Relaxed structures: Fm-3m Al(111) on P63/mmc AlTi4N3(0001)

13 cells of Al(111) on 12 of AlTi4N3(0001), with [3-41] along [1-100]; the film is strained by +1.7% and +1.7% in the plane and −1.2% along its normal. The learned potential PET-MAD placed the film on the substrate, for up to three pairs of terminations. DFT then relaxed up to 6 Å on each side of the interface, with the rest of the substrate held and the rest of the film rigid, and the same atoms of each slab alone.

The interface (Al90N36Ti48), relaxed in r2SCAN+rVV10:
174
Lattice="0 10.3178 0 -8.9354 -5.1589 0 0 0 38.4" pbc="T T F"
Al -5.961 -1.724 7.691
Al -7.45 0.855 7.691
Al -4.472 0.855 7.691
Al -1.493 0.855 7.691
Al -5.961 3.435 7.691
Al -2.982 3.435 7.691
Al -0.004 3.435 7.691
Al -7.45 6.014 7.691
Al -4.472 6.014 7.691
Al -1.493 6.014 7.691
Al -2.982 8.594 7.691
Al -0.004 8.593 7.691
Ti -7.45 -2.581 9.913
Ti -4.472 -2.581 9.913
Ti -5.961 -0.001 9.913
Ti -2.983 -0.001 9.913
Ti -0.004 -0.001 9.913
Ti -7.45 2.578 9.913
Ti -4.472 2.578 9.913
Ti -1.494 2.578 9.913
Ti -5.961 5.158 9.913
Ti -2.983 5.157 9.913
Ti -0.004 5.158 9.913
Ti -1.494 7.737 9.913
N -5.961 -3.44 11.065
N -7.45 -0.861 11.065
N -4.471 -0.86 11.065
N -1.493 -0.861 11.065
N -5.961 1.719 11.065
N -2.982 1.719 11.065
N -0.004 1.719 11.065
N -7.45 4.298 11.065
N -4.471 4.298 11.065
N -1.493 4.298 11.065
N -2.982 6.878 11.065
N -0.004 6.878 11.065
Ti -7.453 -4.3 12.261
Ti -5.964 -1.721 12.261
Ti -2.985 -1.721 12.261
Ti -7.453 0.859 12.261
Ti -4.474 0.859 12.261
Ti -1.496 0.859 12.261
Ti -5.964 3.438 12.261
Ti -2.985 3.438 12.261
Ti -0.007 3.438 12.261
Ti -4.474 6.018 12.261
Ti -1.496 6.018 12.261
Ti -0.007 8.597 12.261
N -7.456 -2.578 13.51
N -4.474 -2.584 13.509
N -5.96 0.001 13.509
N -2.985 -0.002 13.509
N -0.01 0.002 13.508
N -7.448 2.58 13.508
N -4.469 2.579 13.507
N -1.497 2.581 13.507
N -5.963 5.159 13.51
N -2.985 5.154 13.507
N -0.005 5.159 13.51
N -1.496 7.733 13.507
Ti -5.97 -3.43 14.764
Ti -7.439 -0.857 14.765
Ti -4.476 -0.873 14.765
Ti -8.933 1.722 14.759
Ti -5.951 1.723 14.771
Ti -2.981 1.718 14.778
Ti -0.014 1.726 14.773
Ti -7.456 4.302 14.757
Ti -4.475 4.295 14.777
Ti -1.496 4.299 14.778
Ti -2.986 6.865 14.772
Ti -1.494 9.449 14.758
N -7.477 -4.272 15.972
N -5.963 -1.721 15.995
N -7.416 0.87 15.971
N -4.441 0.869 15.97
N -1.503 0.864 15.974
N -5.949 3.443 15.973
N -2.98 3.438 15.967
N -0.031 3.459 15.971
N -4.475 5.986 15.97
N -1.494 6.007 15.973
N -2.994 8.559 15.97
N -0.003 8.597 15.961
Ti -7.512 -2.528 17.123
Ti -2.967 -0.063 17.085
Ti -5.899 0.025 17.116
Ti -0.031 -0.002 17.11
Ti -8.902 0.051 17.089
Ti -7.441 2.606 17.11
Ti -6.023 5.176 17.085
Ti -4.492 7.667 17.12
Ti -1.483 7.723 17.11
Ti -4.449 2.591 17.155
Ti -1.517 2.591 17.163
Ti -2.984 5.132 17.16
Al -8.808 1.763 19.334
Al -7.546 4.401 19.332
Al -1.521 9.327 19.329
Al -6.366 -3.222 19.375
Al -4.436 -1.307 19.364
Al -7.063 -0.589 19.378
Al -3.435 1.03 19.415
Al -0.25 1.539 19.362
Al -5.973 2.044 19.358
Al -0.658 4.225 19.417
Al -4.834 5.062 19.416
Al -2.702 6.751 19.357
Al -2.991 3.44 19.494
Al -8.687 -2.458 21.716
Al -5.969 -1.709 21.706
Al -3.191 -0.905 21.712
Al -0.451 -0.118 21.689
Al -8.069 0.286 21.72
Al -5.279 1.002 21.717
Al -7.359 2.996 21.683
Al -6.676 5.779 21.707
Al -3.961 6.619 21.713
Al -1.192 7.423 21.682
Al -2.504 1.867 21.763
Al -4.621 3.777 21.753
Al -1.877 4.663 21.756
Al -8.274 -4.111 23.983
Al -7.587 -1.333 23.983
Al -4.837 -0.539 23.983
Al -2.088 0.254 23.983
Al -6.899 1.445 23.983
Al -4.15 2.238 23.983
Al -1.401 3.032 23.983
Al -6.212 4.223 23.983
Al -3.463 5.016 23.983
Al -0.713 5.81 23.983
Al -5.525 7 23.983
Al -2.775 7.794 23.983
Al -0.026 8.588 23.983
Al -7.128 -2.921 26.251
Al -4.379 -2.127 26.251
Al -6.441 -0.143 26.251
Al -3.692 0.651 26.251
Al -0.942 1.445 26.251
Al -8.503 1.842 26.251
Al -5.754 2.635 26.251
Al -3.004 3.429 26.251
Al -0.255 4.223 26.251
Al -7.816 4.619 26.251
Al -5.066 5.413 26.251
Al -2.317 6.207 26.251
Al -1.63 8.985 26.251
Al -8.731 -2.525 28.517
Al -5.982 -1.732 28.517
Al -3.232 -0.938 28.517
Al -0.483 -0.144 28.517
Al -8.044 0.253 28.517
Al -5.294 1.046 28.517
Al -2.545 1.84 28.517
Al -7.356 3.03 28.517
Al -4.607 3.824 28.517
Al -1.858 4.618 28.517
Al -6.669 5.808 28.517
Al -3.92 6.602 28.517
Al -1.17 7.396 28.517
Al -8.271 -4.108 30.811
Al -7.583 -1.33 30.811
Al -4.834 -0.536 30.811
Al -2.084 0.257 30.811
Al -6.896 1.448 30.811
Al -4.146 2.242 30.811
Al -1.397 3.035 30.811
Al -6.208 4.226 30.811
Al -3.459 5.019 30.811
Al -0.71 5.813 30.811
Al -5.521 7.004 30.811
Al -2.772 7.797 30.811
Al -0.022 8.591 30.811

The strained slab of Fm-3m Al(111) alone (Al78), relaxed in r2SCAN+rVV10:
78
Lattice="0 10.3178 0 -8.9354 -5.1589 0 0 0 25.6" pbc="T T F"
Al -7.107 -2.904 7.094
Al -4.358 -2.111 7.094
Al -6.42 -0.127 7.094
Al -3.671 0.667 7.094
Al -0.921 1.461 7.094
Al -8.482 1.858 7.094
Al -5.733 2.651 7.094
Al -2.983 3.445 7.094
Al -0.234 4.239 7.094
Al -7.795 4.636 7.094
Al -5.045 5.429 7.094
Al -2.296 6.223 7.094
Al -1.609 9.001 7.094
Al -8.717 -2.5 9.41
Al -5.968 -1.706 9.41
Al -3.219 -0.913 9.41
Al -0.469 -0.119 9.41
Al -8.03 0.278 9.41
Al -5.281 1.072 9.41
Al -2.531 1.865 9.41
Al -7.343 3.056 9.41
Al -4.593 3.849 9.41
Al -1.844 4.643 9.41
Al -6.655 5.834 9.41
Al -3.906 6.627 9.41
Al -1.157 7.421 9.41
Al -8.253 -4.09 11.666
Al -7.566 -1.312 11.666
Al -4.816 -0.519 11.666
Al -2.067 0.275 11.666
Al -6.878 1.465 11.666
Al -4.129 2.259 11.666
Al -1.379 3.053 11.666
Al -6.191 4.243 11.666
Al -3.442 5.037 11.666
Al -0.692 5.831 11.666
Al -5.504 7.021 11.666
Al -2.754 7.815 11.666
Al -0.005 8.608 11.666
Al -7.107 -2.9 13.935
Al -4.358 -2.106 13.935
Al -6.42 -0.122 13.935
Al -3.671 0.672 13.935
Al -0.921 1.465 13.935
Al -8.482 1.862 13.935
Al -5.733 2.656 13.935
Al -2.983 3.45 13.935
Al -0.234 4.243 13.935
Al -7.795 4.64 13.935
Al -5.045 5.434 13.935
Al -2.296 6.228 13.935
Al -1.609 9.005 13.935
Al -8.71 -2.505 16.2
Al -5.961 -1.711 16.2
Al -3.211 -0.917 16.2
Al -0.462 -0.124 16.2
Al -8.023 0.273 16.2
Al -5.273 1.067 16.2
Al -2.524 1.861 16.2
Al -7.335 3.051 16.2
Al -4.586 3.845 16.2
Al -1.837 4.638 16.2
Al -6.648 5.829 16.2
Al -3.899 6.623 16.2
Al -1.149 7.416 16.2
Al -8.249 -4.087 18.494
Al -7.562 -1.309 18.494
Al -4.813 -0.515 18.494
Al -2.063 0.278 18.494
Al -6.875 1.469 18.494
Al -4.125 2.262 18.494
Al -1.376 3.056 18.494
Al -6.187 4.247 18.494
Al -3.438 5.04 18.494
Al -0.689 5.834 18.494
Al -5.5 7.024 18.494
Al -2.751 7.818 18.494
Al -0.001 8.612 18.494
